Relaxed structures: phosphorene on BiTeBr

In the stack, the two sheets are strained by up to about 3% to share a cell.

The stack (Bi15Br15P64Te15), relaxed in r2SCAN+rVV10:
109
Lattice="11.2978 0 0 -4.0251 21.178 0 0 0 23.1011" pbc="T T F"
Te 2.428 0.473 7.005
Te 9.688 1.887 7.004
Te 5.656 3.298 7.005
Te 1.621 4.71 7.004
Te 8.885 6.122 7.005
Te 4.851 7.534 7.005
Te 0.817 8.946 7.004
Te 8.08 10.358 7.005
Te 4.047 11.77 7.004
Te 0.011 13.181 7.005
Te 7.276 14.594 7.005
Te 3.24 16.004 7.004
Te -0.794 17.418 7.005
Te 6.47 18.828 7.004
Te 2.434 20.242 7.005
Bi 8.879 12.708 8.75
Bi 0.812 15.53 8.75
Bi 4.042 18.352 8.75
Bi 7.262 1.412 8.751
Bi 3.229 2.821 8.75
Bi 10.49 4.236 8.751
Bi 6.459 5.645 8.75
Bi 2.42 7.06 8.751
Bi -1.61 8.468 8.75
Bi 5.649 9.884 8.751
Bi 1.618 11.291 8.75
Bi 4.846 14.115 8.75
Bi 8.075 16.941 8.75
Bi 0.008 19.766 8.75
Bi 7.272 21.175 8.75
Br 4.837 0.942 10.582
Br 0.803 2.348 10.571
Br 8.07 3.764 10.582
Br 4.031 5.174 10.573
Br 0.002 6.586 10.58
Br 7.265 7.997 10.575
Br 3.228 9.41 10.58
Br -0.8 10.821 10.573
Br 6.456 12.233 10.581
Br 2.427 13.647 10.571
Br -1.61 15.056 10.582
Br 5.651 16.473 10.572
Br 1.623 17.877 10.578
Br -2.42 19.297 10.577
Br 4.851 20.7 10.572
P 0.645 0.404 14.011
P 6.297 0.398 14.019
P 0.885 2.588 14.03
P 6.528 2.582 14.01
P 10.033 3.046 14.011
P 4.381 3.051 14.009
P 4.62 5.234 14.024
P 10.261 5.229 14.013
P 2.464 5.694 14.013
P 8.113 5.698 14.012
P 2.699 7.876 14.013
P 8.351 7.881 14.015
P 0.552 8.346 14.011
P 6.196 8.341 14.018
P 0.784 10.528 14.01
P 6.434 10.523 14.012
P -1.371 10.988 14.028
P 4.285 10.993 14.013
P -1.129 13.171 14.009
P 4.516 13.176 14.009
P 2.365 13.634 14.033
P 8.02 13.64 14.01
P 2.603 15.818 14.008
P 8.249 15.824 14.014
P 0.453 16.287 14.011
P 6.1 16.282 14.035
P 0.685 18.473 14.023
P 6.336 18.465 14.007
P -1.461 18.928 14.026
P 4.187 18.934 14.009
P -1.23 21.113 14.009
P 4.422 21.119 14.029
P 3.472 0.404 16.099
P 9.121 0.403 16.113
P 3.706 2.585 16.099
P 9.354 2.584 16.1
P 1.558 3.05 16.115
P 7.208 3.051 16.099
P 1.789 5.231 16.103
P 7.437 5.232 16.103
P -0.358 5.699 16.102
P 5.289 5.698 16.111
P -0.126 7.879 16.1
P 5.524 7.879 16.106
P 3.378 8.346 16.101
P 9.025 8.345 16.105
P 3.606 10.527 16.102
P 9.257 10.527 16.114
P 1.46 10.993 16.101
P 7.11 10.994 16.101
P 1.693 13.175 16.116
P 7.342 13.174 16.099
P -0.454 13.641 16.099
P 5.196 13.641 16.098
P -0.223 15.821 16.101
P 5.425 15.822 16.117
P -2.37 16.287 16.102
P 3.278 16.288 16.099
P -2.139 18.468 16.109
P 3.512 18.469 16.098
P 1.366 18.934 16.107
P 7.012 18.935 16.097
P 1.593 21.115 16.105
P 7.243 21.116 16.101
